Relaxed point defects in La3YO6 (R-3)

Each is one defect in a periodic cell, named by the atoms that it adds and removes. Nearby atoms may have rearranged, and its site needn't be the most stable one. Unless it was free, the lattice is the bulk crystal's, which may come from another functional.

Fe in place of one Y atom (FeLa18O36Y5, charge +2, atomic moments summing to 2.9 μB), loosely relaxed in r2SCAN:
60
Lattice="5.0726 -8.7861 0 -5.0726 -8.7861 0 0 0 -11.7856" pbc="T T T"
O -1.251 -13.302 -10.934
O 2.002 -12.01 -10.932
O -0.748 -9.841 -10.935
O 3.54 -8.585 -10.653
O -4.133 -7.558 -10.655
O 0.594 -1.427 -10.649
La 0.943 -8.192 -10.335
La -2.488 -5.516 -10.329
La 1.546 -3.881 -10.328
Y 0.001 -11.716 -9.82
La -0.943 -15.265 -9.408
La 3.549 -10.762 -9.412
La -2.596 -9.118 -9.413
O -1.083 -7.246 -9.364
O 1.748 -6.11 -9.362
O -0.657 -4.225 -9.364
O 0.764 -13.659 -8.781
O -2.064 -11.4 -8.78
O 1.306 -10.087 -8.778
Y 0.001 -5.861 -7.843
O -0.772 -15.722 -7.051
O 3.856 -10.385 -7.054
O -3.079 -9.043 -7.054
La 0.954 -14.071 -6.398
La -2.522 -11.366 -6.396
La 1.567 -9.711 -6.394
O 0.664 -7.478 -6.423
O -1.734 -5.621 -6.426
O 1.069 -4.476 -6.424
Y 0.002 -0.004 -5.89
O -1.071 -13.1 -5.359
O 1.738 -11.952 -5.354
O -0.662 -10.099 -5.361
La -1.566 -7.867 -5.39
La 2.524 -6.211 -5.391
La -0.952 -3.497 -5.382
O 3.081 -8.532 -4.732
O -3.854 -7.189 -4.732
O 0.78 -1.854 -4.732
Y 0.001 -11.717 -3.942
O -1.303 -7.488 -3.008
O 2.067 -6.178 -3.004
O -0.761 -3.918 -3.002
O 0.659 -13.352 -2.42
O -1.746 -11.467 -2.422
O 1.085 -10.33 -2.421
La 2.602 -8.461 -2.373
La -3.546 -6.816 -2.372
La 0.945 -2.311 -2.378
Y 0.002 -5.861 -1.964
La -1.543 -13.696 -1.455
La 2.489 -12.06 -1.456
La -0.943 -9.385 -1.452
O -0.591 -16.149 -1.134
O 4.136 -10.019 -1.128
O -3.537 -8.992 -1.131
O 0.752 -7.737 -0.853
O -1.999 -5.567 -0.852
O 1.254 -4.274 -0.85
Fe 0.001 -0.002 0.001

Fe in place of one Y atom (FeLa18O36Y5, charge -2, atomic moments summing to 3.1 μB), loosely relaxed in r2SCAN:
60
Lattice="5.0726 -8.7861 0 -5.0726 -8.7861 0 0 0 -11.7856" pbc="T T T"
Y 0.005 -0.01 -11.739
O -1.228 -13.286 -10.986
O -0.733 -9.863 -10.978
O 2.028 -11.964 -10.931
La 0.998 -8.212 -10.356
O 3.355 -8.568 -10.294
O -3.973 -7.396 -10.34
La -2.497 -5.509 -10.307
La 1.547 -3.838 -10.346
O 0.661 -1.617 -10.287
Y 0.017 -11.723 -9.857
La -0.968 -15.203 -9.353
O -1.028 -7.23 -9.411
O 1.719 -6.087 -9.405
La 3.548 -10.789 -9.252
La -2.514 -9.126 -9.347
O -0.637 -4.227 -9.334
O 0.793 -13.564 -8.772
O -1.974 -11.493 -8.754
O 1.213 -10.125 -8.722
Y 0.016 -5.882 -7.91
O -0.97 -15.375 -7.113
O -2.719 -9.064 -7.114
O 3.73 -10.551 -6.937
O -1.763 -5.631 -6.583
O 0.623 -7.491 -6.466
O 1.061 -4.482 -6.479
La 0.885 -14.109 -6.389
La -2.51 -11.327 -6.425
La 1.498 -9.746 -6.4
La 2.496 -6.191 -5.453
O 1.677 -12.017 -5.361
La -1.628 -7.848 -5.437
La -1.02 -3.618 -5.429
O -1.142 -13.063 -5.296
O -0.649 -10.095 -5.291
Fe 4.555 -9.438 -5.078
O 2.957 -8.495 -4.84
O 0.858 -1.913 -4.835
O -3.669 -6.874 -4.693
Y -0.012 -11.735 -3.915
O 2.004 -6.152 -3.066
O -0.761 -4.024 -3.079
O -1.223 -7.481 -3.037
O -1.764 -11.466 -2.475
O 1.099 -10.346 -2.466
La 2.62 -8.477 -2.485
La 0.913 -2.299 -2.49
O 0.632 -13.323 -2.403
La -3.531 -6.786 -2.447
Y 0.012 -5.882 -1.97
La -1.579 -13.72 -1.491
La -0.954 -9.385 -1.505
O -0.684 -15.966 -1.393
La 2.517 -12.072 -1.449
O -3.34 -9.05 -1.4
O 3.99 -10.204 -1.32
O 0.803 -7.74 -0.863
O 1.208 -4.251 -0.864
O -1.982 -5.597 -0.841

Mg in place of one Y atom (La18MgO36Y5, charge -1), loosely relaxed in r2SCAN:
60
Lattice="5.0726 -8.7861 0 -5.0726 -8.7861 0 0 0 -11.7856" pbc="T T T"
Mg 0.004 -0.009 -11.78
O -1.231 -13.296 -10.932
O 1.99 -11.981 -10.931
O -0.762 -9.851 -10.935
O 3.349 -8.546 -10.424
O -4.006 -7.403 -10.417
O 0.658 -1.596 -10.425
La 0.975 -8.198 -10.327
La -2.509 -5.527 -10.318
La 1.538 -3.841 -10.32
Y -0.002 -11.706 -9.81
La -0.929 -15.292 -9.416
La 3.57 -10.725 -9.414
La -2.629 -9.103 -9.418
O -1.077 -7.229 -9.311
O 1.735 -6.106 -9.308
O -0.65 -4.224 -9.309
O 0.769 -13.585 -8.718
O -2.016 -11.429 -8.715
O 1.247 -10.107 -8.712
Y 0.001 -5.85 -7.863
O -0.755 -15.711 -7.024
O 3.85 -10.368 -7.029
O -3.082 -9.045 -7.027
La 0.954 -14.047 -6.4
La -2.515 -11.356 -6.392
La 1.567 -9.708 -6.392
O 0.666 -7.471 -6.41
O -1.734 -5.61 -6.408
O 1.072 -4.467 -6.405
Y -5.071 -8.783 -5.889
O -1.07 -13.092 -5.373
O 1.74 -11.942 -5.366
O -0.658 -10.09 -5.376
La -1.557 -7.849 -5.392
La 2.514 -6.201 -5.391
La -0.948 -3.494 -5.385
O 3.087 -8.51 -4.751
O -3.844 -7.191 -4.756
O 0.771 -1.848 -4.752
Y 0.002 -11.709 -3.916
O -1.241 -7.455 -3.072
O 2.015 -6.132 -3.066
O -0.767 -3.971 -3.067
O 0.655 -13.334 -2.47
O -1.733 -11.456 -2.476
O 1.086 -10.33 -2.472
La 2.64 -8.456 -2.358
La -3.562 -6.837 -2.36
La 0.936 -2.271 -2.367
Y -0.001 -5.851 -1.974
La -1.537 -13.716 -1.459
La 2.517 -12.028 -1.461
La -0.971 -9.368 -1.46
O -0.656 -15.953 -1.365
O 4.02 -10.152 -1.356
O -3.345 -9.017 -1.354
O 0.764 -7.708 -0.85
O -1.989 -5.576 -0.848
O 1.231 -4.267 -0.847

Mg in place of one Y atom (La18MgO36Y5, charge +1), loosely relaxed in r2SCAN:
60
Lattice="5.0726 -8.7861 0 -5.0726 -8.7861 0 0 0 -11.7856" pbc="T T T"
Mg 0.034 -17.349 -11.782
O 0.327 -1.78 -11.136
O -1.248 -13.335 -10.933
O 1.907 -12.012 -10.931
O -0.777 -9.809 -10.929
O 3.37 -8.531 -10.391
O -4.013 -7.48 -10.39
La 1.529 -3.949 -10.364
La 0.982 -8.176 -10.326
La -2.545 -5.51 -10.305
Y -0.06 -11.716 -9.822
La 3.45 -10.749 -9.45
La -2.553 -9.04 -9.378
O -0.673 -4.219 -9.351
La -0.95 -15.29 -9.341
O -1.098 -7.244 -9.273
O 1.719 -6.09 -9.32
O -2.162 -11.392 -8.81
O 0.739 -13.583 -8.714
O 1.229 -10.13 -8.742
Y -0.013 -5.815 -7.84
O 3.863 -10.355 -7.07
O -3.063 -9.023 -7.051
O -0.767 -15.69 -7
La 0.971 -14.025 -6.381
La -2.518 -11.337 -6.402
La 1.573 -9.693 -6.407
O 0.679 -7.453 -6.434
O -1.724 -5.575 -6.401
O 1.081 -4.445 -6.405
Y -5.059 -8.768 -5.897
O -1.066 -13.059 -5.362
O 1.756 -11.916 -5.352
O -0.644 -10.073 -5.367
La -1.535 -7.836 -5.407
La 2.528 -6.181 -5.419
La -0.939 -3.462 -5.363
O -3.828 -7.174 -4.782
O 3.092 -8.518 -4.747
O 0.796 -1.83 -4.74
Y 0.023 -11.682 -3.924
O -1.231 -7.431 -3.076
O 1.998 -6.171 -3.081
O -0.767 -3.857 -2.987
O 0.677 -13.332 -2.453
O -1.7 -11.465 -2.431
O 1.164 -10.327 -2.428
La 2.545 -8.346 -2.441
La -3.538 -6.839 -2.443
La 1.06 -2.298 -2.341
Y -0.011 -5.825 -1.976
La -1.5 -13.748 -1.453
La -0.957 -9.339 -1.455
O -0.681 -16.075 -1.413
La 2.478 -12.107 -1.428
O -3.355 -8.984 -1.396
O 0.763 -7.686 -0.858
O 1.312 -4.322 -0.881
O -2.001 -5.574 -0.84
O -0.666 -1.734 -0.504

Mg in place of one Y atom (La18MgO36Y5, charge +3), loosely relaxed in r2SCAN:
60
Lattice="5.0726 -8.7861 0 -5.0726 -8.7861 0 0 0 -11.7856" pbc="T T T"
Mg 0.035 -17.321 -11.784
O 0.205 -1.793 -11.216
O -1.25 -13.335 -10.922
O 1.932 -12.017 -10.92
O -0.76 -9.802 -10.923
O 3.405 -8.549 -10.405
O -4.017 -7.494 -10.369
La 1.532 -3.955 -10.365
La 0.995 -8.18 -10.335
La -2.523 -5.512 -10.32
Y -0.054 -11.713 -9.827
La 3.446 -10.77 -9.379
La -2.526 -9.026 -9.361
La -0.941 -15.274 -9.331
O -1.063 -7.241 -9.285
O 1.731 -6.091 -9.322
O -0.665 -4.214 -9.338
O -2.164 -11.377 -8.826
O 0.753 -13.587 -8.726
O 1.252 -10.133 -8.741
Y -0.001 -5.82 -7.836
O -0.755 -15.688 -6.995
O 3.863 -10.356 -7.046
O -3.054 -9.033 -7.034
La 0.978 -14.025 -6.386
La -2.511 -11.344 -6.421
La 1.566 -9.679 -6.395
O 0.678 -7.443 -6.411
O -1.717 -5.577 -6.396
O 1.071 -4.437 -6.393
Y -5.057 -8.762 -5.894
O -1.053 -13.054 -5.388
O -0.641 -10.08 -5.381
La -1.525 -7.845 -5.386
La 2.525 -6.177 -5.396
La -0.944 -3.465 -5.355
O 1.761 -11.916 -5.347
O -3.822 -7.173 -4.784
O 3.093 -8.504 -4.747
O 0.794 -1.83 -4.74
Y 0.014 -11.682 -3.928
O -1.25 -7.443 -3.054
O 1.997 -6.165 -3.069
O -0.771 -3.849 -2.983
O 0.663 -13.345 -2.464
La -3.547 -6.832 -2.453
O -1.71 -11.471 -2.445
O 1.141 -10.331 -2.432
La 2.543 -8.352 -2.439
La 1.064 -2.317 -2.375
Y -0.015 -5.829 -1.973
O -0.675 -16.069 -1.414
La -1.51 -13.752 -1.445
La 2.458 -12.117 -1.438
La -0.946 -9.34 -1.448
O -3.385 -8.995 -1.358
O 0.768 -7.688 -0.86
O 1.301 -4.304 -0.884
O -2.016 -5.572 -0.85
O -0.685 -1.714 -0.582

Mg in place of one Y atom (La18MgO36Y5, atomic moments summing to 0.9 μB), loosely relaxed in r2SCAN:
60
Lattice="5.0726 -8.7861 0 -5.0726 -8.7861 0 0 0 -11.7856" pbc="T T T"
Mg -0.001 -17.563 -11.783
O -1.229 -13.302 -10.927
O 2 -11.999 -10.93
O -0.755 -9.854 -10.93
O 3.366 -8.551 -10.427
O -4.026 -7.42 -10.409
O 0.652 -1.597 -10.409
La 0.969 -8.209 -10.321
La -2.498 -5.528 -10.315
La 1.546 -3.835 -10.326
Y 0.005 -11.713 -9.806
La -0.925 -15.272 -9.391
La 3.567 -10.747 -9.392
La -2.621 -9.112 -9.395
O -1.06 -7.235 -9.317
O 1.752 -6.115 -9.31
O -0.637 -4.235 -9.317
O 0.778 -13.598 -8.722
O -2.01 -11.421 -8.722
O 1.256 -10.112 -8.716
Y 0.011 -5.856 -7.85
O -0.761 -15.717 -7.019
O 3.851 -10.378 -7.016
O -3.077 -9.049 -7.021
La 0.955 -14.063 -6.392
La -2.508 -11.365 -6.389
La 1.562 -9.717 -6.387
O 0.67 -7.477 -6.406
O -1.731 -5.619 -6.421
O 1.077 -4.473 -6.404
Y -5.065 -8.789 -5.883
O -1.069 -13.1 -5.367
O 1.742 -11.953 -5.35
O -0.66 -10.095 -5.366
La -1.552 -7.858 -5.386
La 2.52 -6.207 -5.385
La -0.946 -3.502 -5.382
O -3.842 -7.189 -4.756
O 0.776 -1.859 -4.751
O 3.089 -8.521 -4.748
Y 0 -11.716 -3.924
O -1.25 -7.458 -3.056
O -0.763 -3.976 -3.052
O 2.023 -6.15 -3.05
O 0.648 -13.337 -2.457
O -1.74 -11.46 -2.464
O 1.071 -10.335 -2.456
La 2.638 -8.46 -2.374
La -3.557 -6.826 -2.382
La 0.939 -2.296 -2.378
Y 0.006 -5.861 -1.966
La 2.513 -12.038 -1.458
La -0.963 -9.365 -1.452
O -0.64 -15.974 -1.357
La -1.534 -13.732 -1.447
O 4.039 -10.153 -1.358
O -3.356 -9.019 -1.346
O 0.768 -7.722 -0.846
O -1.991 -5.571 -0.845
O 1.24 -4.272 -0.848

Mg in place of one Y atom (La18MgO36Y5, charge +2, atomic moments summing to 0.9 μB), loosely relaxed in r2SCAN:
60
Lattice="5.0726 -8.7861 0 -5.0726 -8.7861 0 0 0 -11.7856" pbc="T T T"
Mg 0.035 -17.305 -11.779
O 0.278 -1.763 -11.184
O -1.242 -13.342 -10.93
O 1.932 -12.003 -10.93
O -0.76 -9.805 -10.929
O 3.411 -8.56 -10.404
O -4.006 -7.48 -10.382
La 0.991 -8.176 -10.33
La -2.528 -5.508 -10.31
La 1.547 -3.975 -10.35
Y -0.056 -11.714 -9.827
La 3.442 -10.769 -9.376
La -2.531 -9.028 -9.363
La -0.931 -15.284 -9.325
O -1.07 -7.24 -9.292
O 1.739 -6.099 -9.318
O -0.659 -4.209 -9.348
O -2.161 -11.387 -8.826
O 0.747 -13.582 -8.724
O 1.247 -10.135 -8.738
Y -0.007 -5.819 -7.833
O 3.863 -10.362 -7.052
O -3.063 -9.021 -7.051
O -0.758 -15.693 -6.999
La 0.975 -14.024 -6.378
La -2.516 -11.34 -6.414
La 1.567 -9.685 -6.384
O 0.676 -7.452 -6.428
O -1.722 -5.577 -6.405
O 1.082 -4.442 -6.411
Y -5.056 -8.762 -5.893
O -1.068 -13.055 -5.372
O -0.646 -10.072 -5.369
La -1.536 -7.838 -5.402
La 2.528 -6.174 -5.422
La -0.945 -3.47 -5.366
O 1.757 -11.915 -5.34
O -3.83 -7.174 -4.777
O 3.09 -8.514 -4.747
O 0.802 -1.832 -4.737
Y 0.011 -11.683 -3.938
O -1.247 -7.44 -3.057
O 1.986 -6.164 -3.076
O -0.774 -3.842 -2.979
O 0.662 -13.345 -2.46
La 2.534 -8.346 -2.458
La -3.549 -6.84 -2.453
O -1.712 -11.469 -2.439
O 1.14 -10.327 -2.424
La 1.068 -2.318 -2.394
Y -0.023 -5.823 -1.973
La -1.513 -13.752 -1.453
O -0.687 -16.074 -1.422
La 2.445 -12.125 -1.448
La -0.946 -9.34 -1.448
O -3.389 -9.007 -1.362
O 0.76 -7.679 -0.855
O 1.301 -4.299 -0.878
O -2.02 -5.572 -0.848
O -0.658 -1.724 -0.511

Rb in place of one La atom (La17O36RbY6, charge -2), loosely relaxed in r2SCAN:
60
Lattice="5.0726 -8.7861 0 -5.0726 -8.7861 0 0 0 -11.7856" pbc="T T T"
Y 0.005 -0.036 -11.783
O -1.239 -13.016 -11.105
O 1.982 -11.981 -10.986
O -0.769 -9.787 -10.907
O 3.202 -8.849 -10.625
O -3.744 -7.529 -10.57
La 0.986 -8.165 -10.319
La -2.532 -5.536 -10.296
La 1.565 -3.879 -10.315
O 0.644 -1.645 -10.324
Y 0.011 -11.702 -9.813
O 1.506 -6.055 -9.419
Rb -0.944 -15.288 -9.343
La 3.485 -10.812 -9.336
La -2.555 -9.119 -9.321
O -0.714 -4.225 -9.28
O -1.146 -7.244 -9.193
O -1.979 -11.465 -8.68
O 1.22 -10.055 -8.684
O 0.99 -13.381 -8.643
Y -0.028 -5.847 -7.865
O 3.833 -10.345 -6.98
O -3.094 -9.046 -6.961
O -0.756 -15.687 -6.696
La 0.928 -14.05 -6.424
La -2.512 -11.377 -6.387
La 1.552 -9.702 -6.38
O 0.677 -7.468 -6.41
O -1.75 -5.617 -6.36
O 1.067 -4.458 -6.425
Y 5.065 -8.774 -5.813
O -1.087 -13.06 -5.357
O 1.735 -11.945 -5.362
O -0.653 -10.087 -5.373
La -1.546 -7.853 -5.387
La 2.505 -6.194 -5.381
La -0.971 -3.517 -5.408
O 0.777 -1.903 -4.783
O 3.04 -8.559 -4.699
O -3.78 -7.243 -4.683
Y 0.011 -11.706 -3.934
O -1.217 -7.477 -3.065
O 1.997 -6.142 -3.057
O -0.771 -4.035 -3.118
O 0.681 -13.338 -2.508
O -1.723 -11.479 -2.514
O 1.059 -10.336 -2.456
La 0.962 -2.374 -2.489
La 2.568 -8.458 -2.392
La -3.506 -6.807 -2.405
Y 0.001 -5.865 -1.963
La -1.528 -13.695 -1.474
La 2.517 -12.051 -1.474
O 4.041 -10.206 -1.54
O -3.34 -9.093 -1.508
O -0.646 -15.953 -1.438
La -0.969 -9.395 -1.434
O 0.736 -7.719 -0.861
O -1.979 -5.563 -0.862
O 1.214 -4.268 -0.866

Rb in place of one La atom (La17O36RbY6), loosely relaxed in r2SCAN:
60
Lattice="5.0726 -8.7861 0 -5.0726 -8.7861 0 0 0 -11.7856" pbc="T T T"
O -1.266 -12.869 -11.211
O -0.804 -9.639 -10.936
O 1.895 -12.137 -10.844
O -3.694 -7.448 -10.655
O 3.212 -8.774 -10.612
La -2.345 -5.599 -10.466
La 1.55 -3.806 -10.361
La 1.021 -8.056 -10.344
O 0.652 -1.574 -10.298
Y -0.109 -11.427 -10.03
Rb -0.91 -15.071 -9.594
La 3.493 -10.764 -9.356
O 1.514 -5.974 -9.431
O -0.74 -4.192 -9.272
La -2.629 -9.034 -9.237
O -1.121 -7.217 -9.194
O -1.922 -11.447 -8.715
O 1.215 -10.1 -8.726
Y -0.024 -5.795 -7.86
O 0.476 -15.979 -7.51
O 3.858 -10.304 -7.025
O -0.846 -15.581 -6.917
O -2.925 -9.154 -6.885
La -2.445 -11.391 -6.389
La 1.573 -9.657 -6.42
O 0.666 -7.43 -6.41
O -1.775 -5.581 -6.37
O 1.082 -4.454 -6.393
La 0.976 -14.106 -6.034
Y -5.011 -8.802 -5.908
O 1.742 -11.903 -5.413
O -0.585 -10.047 -5.363
La -1.506 -7.856 -5.39
La 2.457 -6.172 -5.356
La -0.951 -3.466 -5.429
O -1.074 -13.078 -5.258
O 3.085 -8.491 -4.778
O 0.78 -1.86 -4.821
O -3.853 -7.183 -4.681
Y 0.042 -11.608 -3.911
O -1.226 -7.444 -3.079
O 1.989 -6.094 -3.115
O -0.799 -3.959 -3.126
O 0.742 -13.307 -2.58
O -1.707 -11.404 -2.537
La 0.968 -2.312 -2.509
O 1.102 -10.306 -2.409
La 2.596 -8.414 -2.434
La -3.512 -6.784 -2.378
Y 0.028 -5.814 -2.029
La -1.535 -13.628 -1.552
La 2.531 -12.019 -1.464
O 4.027 -10.176 -1.511
La -0.974 -9.313 -1.481
O -3.353 -9.048 -1.527
O -0.659 -15.9 -1.44
O 0.758 -7.65 -0.886
O -1.921 -5.547 -0.901
O 1.212 -4.223 -0.906
Y -5.062 -8.787 -0.004

Rb in place of one La atom (La17O36RbY6, charge +2), loosely relaxed in r2SCAN:
60
Lattice="5.0726 -8.7861 0 -5.0726 -8.7861 0 0 0 -11.7856" pbc="T T T"
O -1.235 -12.987 -11.105
O 2.098 -11.98 -10.938
O -0.631 -9.787 -10.907
O 3.285 -8.894 -10.621
O -3.568 -7.555 -10.619
La -2.379 -5.527 -10.352
La 1.627 -3.719 -10.351
La 1.078 -8.294 -10.324
O 0.748 -1.622 -10.333
Y 0.093 -11.721 -9.819
Rb -0.758 -15.232 -9.626
La 3.576 -10.836 -9.294
La -2.438 -9.084 -9.303
O -0.903 -7.234 -9.266
O -0.449 -4.32 -9.317
O 1.066 -13.434 -8.689
O -1.922 -11.432 -8.709
O 1.287 -10.085 -8.698
O 1.962 -6.734 -8.394
Y -0.099 -5.879 -7.704
O 2.887 -7.347 -7.506
O 3.838 -10.363 -6.956
O -3.148 -9.022 -7.007
La 0.997 -13.901 -6.442
La -2.495 -11.372 -6.435
La 1.537 -9.574 -6.413
O -1.788 -5.582 -6.355
O 1.029 -4.443 -6.378
O 0.47 -7.403 -6.111
Y 0.021 -0.119 -5.793
O -1.091 -13.123 -5.446
O 1.714 -11.917 -5.42
O -0.693 -10.095 -5.423
La -1.002 -3.493 -5.356
La -1.642 -7.891 -5.311
La 2.364 -6.135 -5.273
O -4.008 -7.102 -4.878
O 3.106 -8.415 -4.791
O 0.778 -1.849 -4.782
Y -0.003 -11.674 -3.967
O -0.771 -3.994 -3.082
O -1.287 -7.442 -3.023
O 1.979 -6.108 -3.023
O 0.671 -13.285 -2.523
O -1.72 -11.444 -2.531
O 1.06 -10.287 -2.506
La -3.568 -6.731 -2.482
La 0.982 -2.375 -2.474
La 2.599 -8.426 -2.426
Y -0.027 -5.838 -1.935
O -3.338 -9.06 -1.567
La -1.515 -13.657 -1.474
La 2.499 -12.014 -1.456
O 4.064 -10.16 -1.538
O -0.63 -15.92 -1.397
La -0.973 -9.352 -1.449
O -2.023 -5.534 -0.902
O 0.777 -7.702 -0.839
O 1.222 -4.251 -0.83
Y -4.98 -8.817 -0.028

Rb in place of one La atom (La17O36RbY6, charge -1, atomic moments summing to 0.9 μB), loosely relaxed in r2SCAN:
60
Lattice="5.0726 -8.7861 0 -5.0726 -8.7861 0 0 0 -11.7856" pbc="T T T"
O -1.257 -13.026 -11.104
O 1.985 -11.994 -10.978
O -0.771 -9.789 -10.902
O 3.204 -8.864 -10.592
O -3.764 -7.538 -10.537
La 1.576 -3.822 -10.354
La 0.954 -8.189 -10.33
La -2.545 -5.544 -10.305
O 0.635 -1.636 -10.312
Y 0.006 -11.703 -9.814
O 1.478 -6.029 -9.446
Rb -0.969 -15.28 -9.346
La 3.47 -10.817 -9.326
La -2.553 -9.116 -9.303
O -0.673 -4.231 -9.31
O -1.128 -7.239 -9.206
O 0.987 -13.39 -8.657
O -1.981 -11.448 -8.69
O 1.22 -10.066 -8.693
Y -0.037 -5.853 -7.826
O 3.827 -10.358 -6.994
O -3.091 -9.046 -6.959
O -0.764 -15.687 -6.705
La 0.919 -14.056 -6.423
La -2.518 -11.382 -6.377
La 1.545 -9.71 -6.379
O 0.675 -7.47 -6.422
O -1.756 -5.617 -6.376
O 1.059 -4.466 -6.423
Y 5.06 -8.778 -5.821
O -1.091 -13.063 -5.362
O 1.728 -11.953 -5.364
O -0.658 -10.084 -5.371
La -1.557 -7.857 -5.375
La 2.51 -6.193 -5.375
La -0.984 -3.515 -5.396
O 0.766 -1.907 -4.79
O 3.034 -8.562 -4.714
O -3.789 -7.245 -4.69
Y 0.005 -11.711 -3.935
O -1.226 -7.481 -3.053
O 1.991 -6.143 -3.053
O -0.784 -4.037 -3.105
O 0.671 -13.343 -2.504
O -1.732 -11.481 -2.516
O 1.052 -10.336 -2.46
La 0.959 -2.374 -2.496
La 2.564 -8.467 -2.412
La -3.517 -6.806 -2.416
Y -0.007 -5.869 -1.959
La -1.535 -13.7 -1.489
La 2.504 -12.048 -1.481
O 4.033 -10.205 -1.53
O -3.35 -9.093 -1.498
O -0.657 -15.959 -1.419
La -0.98 -9.403 -1.441
O 0.741 -7.727 -0.855
O 1.21 -4.266 -0.87
O -1.988 -5.566 -0.848
Y 0.006 -0.039 -0.012

Rb in place of one La atom (La17O36RbY6, charge +1, atomic moments summing to 0.9 μB), loosely relaxed in r2SCAN:
60
Lattice="5.0726 -8.7861 0 -5.0726 -8.7861 0 0 0 -11.7856" pbc="T T T"
O -1.238 -12.961 -11.118
O 2.099 -11.985 -10.937
O -0.635 -9.811 -10.918
O 3.287 -8.874 -10.575
O -3.555 -7.551 -10.627
La -2.368 -5.532 -10.357
La 1.058 -8.307 -10.345
La 1.629 -3.711 -10.343
O 0.753 -1.626 -10.342
Y 0.099 -11.731 -9.811
Rb -0.738 -15.217 -9.711
La 3.566 -10.819 -9.3
La -2.438 -9.087 -9.321
O -0.883 -7.234 -9.25
O -0.442 -4.313 -9.292
O 1.069 -13.458 -8.677
O -1.917 -11.453 -8.696
O 1.278 -10.089 -8.68
O 2.025 -6.663 -8.404
Y -0.121 -5.869 -7.689
O 2.918 -7.307 -7.57
O 3.834 -10.348 -6.953
O -3.152 -9.026 -7.012
La 1.002 -13.903 -6.441
La -2.493 -11.38 -6.435
La 1.541 -9.588 -6.403
O 1.03 -4.445 -6.378
O -1.784 -5.581 -6.332
O 0.487 -7.416 -6.143
Y 0.024 -0.124 -5.781
O -1.087 -13.144 -5.452
O 1.715 -11.912 -5.421
O -0.69 -10.101 -5.426
La -1.632 -7.889 -5.316
La -0.999 -3.49 -5.339
La 2.344 -6.126 -5.235
O -4.007 -7.111 -4.874
O 3.106 -8.392 -4.798
O 0.779 -1.855 -4.775
Y -0.008 -11.684 -3.952
O -0.77 -4.001 -3.084
O -1.282 -7.443 -3.037
O 1.966 -6.089 -3.016
O 0.666 -13.302 -2.535
O -1.729 -11.455 -2.547
O 1.069 -10.288 -2.538
La -3.569 -6.753 -2.457
La 0.968 -2.363 -2.452
La 2.585 -8.433 -2.402
Y -0.031 -5.849 -1.923
O -3.338 -9.064 -1.561
La -1.53 -13.65 -1.48
La 2.501 -12.017 -1.47
O 4.032 -10.157 -1.547
La -0.973 -9.364 -1.46
O -0.648 -15.911 -1.382
O -2.023 -5.539 -0.898
O 0.769 -7.708 -0.837
O 1.208 -4.25 -0.815
Y -4.998 -8.819 -0.026

Ba in place of one La atom (BaLa17O36Y6, charge -1), relaxed in r2SCAN:
60
Lattice="5.0726 -8.7861 0 -5.0726 -8.7861 0 0 0 -11.7856" pbc="T T T"
O -1.237 -13.146 -11.034
O 1.992 -11.974 -10.968
O -0.778 -9.822 -10.923
O 3.258 -8.728 -10.503
O -3.851 -7.483 -10.473
La 0.95 -8.19 -10.326
La -2.507 -5.523 -10.311
La 1.543 -3.859 -10.331
O 0.648 -1.638 -10.333
Y 0.008 -11.707 -9.821
O 1.573 -6.075 -9.392
Ba -0.968 -15.266 -9.318
La 3.498 -10.801 -9.329
La -2.562 -9.127 -9.319
O -0.691 -4.229 -9.289
O -1.118 -7.248 -9.243
O 0.91 -13.471 -8.666
O -1.99 -11.47 -8.695
O 1.218 -10.086 -8.694
Y -0.019 -5.853 -7.862
O 3.838 -10.349 -6.991
O -3.085 -9.047 -6.979
O -0.756 -15.689 -6.791
La 0.958 -14.041 -6.38
La -2.503 -11.377 -6.392
La 1.551 -9.702 -6.384
O 0.673 -7.469 -6.409
O -1.737 -5.618 -6.377
O 1.08 -4.471 -6.422
Y 0 -17.565 -5.834
O -1.082 -13.075 -5.352
O 1.743 -11.941 -5.357
O -0.652 -10.086 -5.372
La -1.545 -7.854 -5.385
La 2.508 -6.197 -5.37
La -0.96 -3.518 -5.41
O 0.778 -1.894 -4.786
O 3.058 -8.545 -4.724
O -3.8 -7.213 -4.721
Y 0.008 -11.705 -3.93
O -1.223 -7.47 -3.07
O 1.999 -6.13 -3.057
O -0.766 -4.018 -3.108
O 0.673 -13.338 -2.504
O -1.728 -11.478 -2.506
O 1.068 -10.334 -2.465
La 0.965 -2.359 -2.484
La 2.565 -8.448 -2.423
La -3.517 -6.796 -2.431
Y -0.001 -5.864 -1.967
La -1.534 -13.7 -1.475
La 2.512 -12.058 -1.475
O 4.022 -10.194 -1.51
La -0.97 -9.393 -1.456
O -3.339 -9.066 -1.488
O -0.652 -15.952 -1.434
O 0.741 -7.725 -0.86
O -1.986 -5.578 -0.862
O 1.219 -4.261 -0.868
Y 0.007 -0.039 -0.01
